Relaxed surfaces of C11Sc9Ta2Ti2 (P-1)

Miller indices refer to the conventional cell with roughly a = 5.6 Å, b = 5.6 Å, c = 10.3 Å, alpha = 90.0°, beta = 79.5°, gamma = 99.6°. A slab's termination, or an adsorbate's site, needn't be the most stable one. Unless it was free, the lattice is the bulk crystal's, which may come from another functional.

A (1-14) slab (55 C, 45 Sc, 10 Ta and 10 Ti atoms, net moment 5 μB), relaxed in r2SCAN:
120
Lattice="7.321 0 0 1.6614 19.0783 0 0 0 24.3193" pbc="T T F"
Sc 0.039 0.039 7.432
Sc 3.041 8.825 7.357
C 5.099 1.001 7.519
Sc 1.388 4.579 7.512
C 6.522 4.979 7.489
C 2.314 6.693 7.48
C 0.815 2.211 7.57
Sc 4.553 6.16 7.558
Sc 7.474 7.524 7.556
C 5.204 8.214 7.585
Sc 5.917 10.235 7.562
C 2.388 14.066 7.622
C 5.521 15.206 7.589
Sc 6.127 17.714 7.624
Ta 6.198 2.875 7.714
C 0.875 9.723 7.675
C 3.988 11.356 7.688
Sc 1.834 11.784 7.671
Sc 3.135 16.318 7.712
C 3.9 18.476 7.73
Ti 2.87 1.27 7.791
Ta 4.328 13.447 7.767
Ti 7.655 15.059 7.83
C 8.252 16.943 7.779
C 6.011 2.999 9.744
Sc 6.692 5.239 9.709
Sc 2.279 6.614 9.745
Sc 5.136 0.865 9.842
C 2.968 1.468 9.778
C 1.605 4.514 9.769
Ta 8.009 9.793 9.767
C 6.058 10.464 9.825
Sc 5.361 15.477 9.838
Sc 0.918 2.436 9.896
Sc 3.798 3.821 9.937
C 4.519 6.007 9.929
C 7.544 7.611 9.931
Sc 5.369 8.161 9.86
Ti 3.981 11.332 9.859
C 1.709 11.711 9.868
C 4.55 13.29 9.853
C 7.589 14.891 9.905
C 3.188 16.383 9.93
C 6.087 17.676 9.91
Sc 6.794 12.695 10.027
Sc 2.409 14.09 9.969
Ti 8.196 16.837 10.011
Ta 4.127 18.301 9.966
Ta 4.331 6.145 12.02
Ti 7.633 7.706 12.015
Sc 3.025 1.583 12.056
Sc 5.921 2.955 12.089
Sc 1.689 4.523 12.122
C 2.386 6.812 12.074
C 5.321 8.067 12.14
Sc 1.677 11.809 12.07
C 8.25 16.909 12.112
C 3.949 18.485 12.081
C 5.226 0.887 12.16
C 0.844 2.366 12.239
C 3.864 3.943 12.207
Sc 3.116 9.043 12.25
C 0.886 9.625 12.161
Sc 6.057 10.426 12.16
C 3.907 11.227 12.158
C 6.793 12.785 12.18
C 2.407 14.04 12.245
Sc 3.104 16.329 12.197
Sc 6.193 17.897 12.23
Sc 0.107 0.191 12.264
Ti 4.481 13.146 12.304
Ta 7.783 14.707 12.3
Ti 3.918 4.015 14.308
Sc 5.32 8.157 14.292
Ta 0.666 2.551 14.353
C 6.027 3.176 14.409
C 1.605 4.469 14.389
C 4.525 5.961 14.415
Sc 2.384 6.762 14.351
C 4.57 13.241 14.388
C 7.595 14.845 14.39
Sc 8.316 17.031 14.382
Sc 3.875 18.416 14.424
C 0.163 0.306 14.541
Sc 5.317 0.908 14.477
Sc 6.753 5.375 14.482
C 7.563 7.562 14.466
C 3.084 9.141 14.451
Ti 8.132 9.52 14.46
C 6.056 10.388 14.495
Sc 6.745 12.691 14.459
Ta 4.105 11.059 14.553
Sc 2.514 14.238 14.574
Sc 5.422 15.613 14.611
C 3.188 16.338 14.55
C 6.103 17.853 14.575
Ti 0.262 0.504 16.528
C 3.862 3.909 16.541
Ti 4.459 5.792 16.49
C 0.893 2.376 16.59
Sc 1.658 4.534 16.608
Ta 7.786 7.405 16.552
Sc 2.959 9.067 16.648
C 8.126 9.496 16.631
C 3.918 11.129 16.645
Ta 5.916 17.977 16.605
Sc 5.987 3.138 16.696
C 6.593 5.646 16.73
C 2.405 6.786 16.697
C 6.91 12.638 16.735
C 3.978 18.641 16.75
C 5.354 0.772 16.8
Sc 6.197 10.617 16.757
Sc 4.64 13.328 16.763
C 2.479 14.159 16.839
Sc 7.561 14.692 16.761
C 5.592 15.873 16.831
Sc 3.405 16.273 16.807
Sc 3.093 1.734 16.887
Sc 1.752 12.027 16.962

A (210) slab (55 C, 45 Sc, 10 Ta and 10 Ti atoms, net moment 1.2 μB), relaxed in r2SCAN:
120
Lattice="10.3546 0 0 0.7618 13.4073 0 0 0 24.6468" pbc="T T F"
Sc 9.156 7.211 7.373
C 2.282 1.014 7.709
C 9.087 2.048 7.684
Sc 0.789 3.007 7.724
C 10.176 5.063 7.693
Sc 5.298 5.165 7.716
C 7.243 6.071 7.738
Sc 1.798 6.337 7.709
C 4.007 7.092 7.747
C 0.812 8.214 7.728
Sc 2.968 9.305 7.718
C 1.974 11.467 7.682
Sc 0.207 0.046 7.754
C 5.179 0.009 7.763
C 6.124 3.011 7.782
Sc 6.119 8.237 7.753
C 8.099 9.298 7.825
Sc 10.214 10.128 7.775
Sc 6.845 11.286 7.774
Ta 3.878 12.31 7.778
Ti 7.145 1.302 7.899
Ti 4.249 1.731 7.945
C 4.892 10.46 7.877
Ta 8.259 4.207 7.961
Ta 3.987 7.116 9.748
C 7.327 0.905 9.949
Sc 9.292 2.016 9.93
Ti 8.055 9.537 9.925
Sc 2.001 1.093 10.003
C 4.151 1.956 10.049
C 1.012 3.071 9.964
C 8.239 4.179 10.023
Sc 10.398 5.011 10.015
C 2.053 6.211 9.972
Sc 7.011 6.19 10.044
Sc 1.03 8.266 10.008
C 6 8.292 9.996
C 3.082 9.198 10.018
Ti 4.986 10.042 10.042
C 10.034 10.378 9.972
Sc 1.781 11.311 9.999
C 7.129 11.303 10.012
Sc 6.086 13.314 10.044
C 11.046 13.343 10.009
Sc 6.181 3.12 10.061
Sc 3.081 4.128 10.133
C 5.033 5.244 10.062
Ta 9.135 12.422 10.292
Ta 4.123 1.953 12.076
Ti 8.201 4.367 12.238
C 8.207 9.112 12.231
Sc 10.172 10.255 12.226
C 2.202 1.062 12.319
Sc 1.143 3.076 12.333
C 6.132 3.113 12.332
C 10.139 5.185 12.287
Sc 1.86 6.144 12.313
C 7.226 6.107 12.315
C 0.801 8.158 12.328
Sc 6.216 8.199 12.258
Sc 2.85 9.366 12.291
C 5.006 10.224 12.334
C 1.882 11.314 12.323
Sc 7.06 11.314 12.323
C 9.113 12.403 12.313
C 5.15 0.108 12.415
Sc 7.141 1.02 12.389
C 3.219 4.035 12.36
Ti 5.156 4.853 12.409
Sc 3.948 12.372 12.421
Sc 0.915 13.261 12.356
Ta 9.235 7.267 12.571
Ta 4.984 10.205 14.355
Sc 10.277 5.091 14.514
C 10.275 0.022 14.629
Sc 1.973 0.954 14.639
Sc 6.346 3.03 14.603
C 8.325 3.975 14.585
Sc 2.96 4.209 14.632
C 5.118 5.041 14.624
Sc 7.177 6.099 14.586
C 9.206 7.263 14.597
Sc 1.002 8.127 14.644
C 3.074 9.284 14.638
Sc 8.033 9.313 14.603
Sc 1.984 11.316 14.648
C 6.99 11.324 14.634
Ti 9.134 12.585 14.605
C 7.357 0.927 14.65
C 0.95 3.008 14.675
C 1.991 6.149 14.683
Sc 4.066 7.204 14.717
C 6.03 8.315 14.697
C 4.086 12.249 14.675
Ti 6.064 13.09 14.722
Ta 9.371 2.104 14.899
Ta 5.098 5.013 16.686
Ti 9.108 7.489 16.702
Ti 6.212 7.918 16.748
C 9.227 12.167 16.77
C 6.021 13.329 16.821
C 2.191 1.005 16.919
Sc 7.238 0.983 16.894
C 9.351 2.128 16.899
Sc 1.205 2.882 16.938
C 6.115 3.149 16.909
Sc 8.06 4.055 16.93
Sc 2.214 6.212 16.923
C 7.233 6.209 16.864
C 0.72 8.205 16.938
Sc 2.796 9.173 16.893
C 8.178 9.211 16.884
Ta 10.242 10.317 16.869
Sc 7.274 11.341 16.873
Sc 3.905 12.499 16.872
Sc 0.797 13.322 16.929
C 3.182 4.157 16.954
C 4.271 7.171 16.962
C 1.791 11.16 16.965
Sc 4.202 2.008 17.274

A (-122) slab (55 C, 45 Sc, 10 Ta and 10 Ti atoms, net moment 5.1 μB), relaxed in r2SCAN:
120
Lattice="11.6954 0 0 -0.0113 11.776 0 0 0 24.7431" pbc="T T F"
Sc 7.698 3.147 7.473
C 9.05 9.889 7.624
C 10.153 2.608 7.666
C 7.96 5.447 7.653
C 3.801 6.284 7.713
Ti 1.32 6.706 7.697
Sc 8.742 7.613 7.731
Sc 11.302 9.254 7.73
Sc 6.802 10.6 7.694
C 4.61 10.868 7.695
Sc 2.535 11.294 7.651
Sc 9.321 0.484 7.795
C 2.624 1.777 7.82
C 5.488 3.57 7.847
Sc 3.22 4.058 7.781
C 0.989 4.529 7.783
Sc 10.384 4.956 7.776
C 11.033 7.113 7.757
Sc 3.945 8.559 7.79
C 7.15 0.991 7.911
Ta 0.561 2.534 7.877
Ta 5.853 5.569 7.932
C 1.822 8.927 7.867
Ti 5.108 1.377 8.009
Ti 2.697 1.723 9.81
Sc 9.048 9.916 9.843
C 0.564 2.236 9.909
C 9.361 0.443 10.031
C 4.969 1.332 10.002
Sc 9.996 2.691 10
C 10.331 4.933 10.026
Sc 8.123 5.504 10.012
C 5.896 5.879 9.951
Sc 3.72 6.326 9.983
Ta 1.806 9.313 9.973
C 11.379 9.509 10.01
Sc 4.547 10.834 10.019
C 2.245 11.317 9.958
Ta 7.235 0.65 10.129
Sc 0.937 4.444 10.106
Sc 10.72 7.23 10.075
C 8.454 7.727 10.097
C 4.054 8.59 10.092
C 6.804 10.412 10.068
Sc 11.681 0.024 10.196
Sc 5.319 3.574 10.174
C 3.163 3.986 10.229
Ti 6.408 8.177 10.302
Ti 3.955 8.567 12.084
C 7.211 0.984 12.228
Sc 10.36 4.944 12.21
C 1.897 9.012 12.211
Sc 5.045 1.356 12.309
Ta 3.135 4.337 12.328
C 3.569 6.342 12.321
C 6.327 8.146 12.259
Sc 11.342 9.48 12.303
C 0 0 12.372
Sc 9.429 0.561 12.365
Sc 0.342 2.296 12.44
C 1.009 4.531 12.393
C 8.115 5.434 12.422
Sc 5.842 5.888 12.372
C 10.675 7.245 12.35
Ta 8.549 7.439 12.415
Sc 6.639 10.42 12.434
Sc 2.255 11.215 12.379
C 9.787 2.764 12.532
C 5.357 3.63 12.484
Sc 1.324 6.832 12.533
C 4.473 10.792 12.515
Ti 7.729 3.21 12.66
Ti 5.277 3.599 14.441
C 8.521 7.79 14.514
Sc 0.003 11.752 14.547
C 3.23 4.049 14.646
Sc 10.747 7.332 14.637
Sc 6.365 8.202 14.569
Ta 4.449 11.126 14.614
Sc 7.138 0.942 14.725
C 4.88 1.364 14.675
C 0.305 2.267 14.733
C 7.631 3.186 14.651
Sc 0.964 4.546 14.668
Sc 3.562 6.272 14.731
C 1.353 6.843 14.717
Sc 1.688 9.085 14.743
C 6.715 10.444 14.741
C 2.323 11.333 14.712
C 9.439 0.459 14.785
Ta 9.879 2.463 14.77
Sc 7.964 5.45 14.76
C 5.788 5.897 14.792
C 11.12 9.54 14.834
Sc 2.636 1.86 14.9
Ti 8.987 10.054 14.933
Ti 6.576 10.399 16.734
Ta 5.831 6.207 16.811
C 4.534 10.785 16.832
C 9.863 2.849 16.876
C 6.196 8.206 16.896
Ta 11.123 9.242 16.866
C 9.06 9.999 16.923
Sc 2.363 11.292 16.948
C 7.074 0.908 17.048
Sc 4.882 1.176 17.049
Sc 0.382 2.522 17.013
Sc 7.739 3.217 16.953
Sc 2.942 4.163 17.012
C 0.651 4.663 16.986
Ti 10.364 5.07 17.046
C 7.883 5.492 17.03
Sc 1.3 6.82 16.967
C 10.695 7.247 16.96
Sc 8.464 7.718 16.962
Sc 9.149 0.482 17.092
C 2.634 1.887 17.12
C 3.725 6.329 17.09
C 1.531 9.168 17.077
Sc 3.987 8.629 17.27
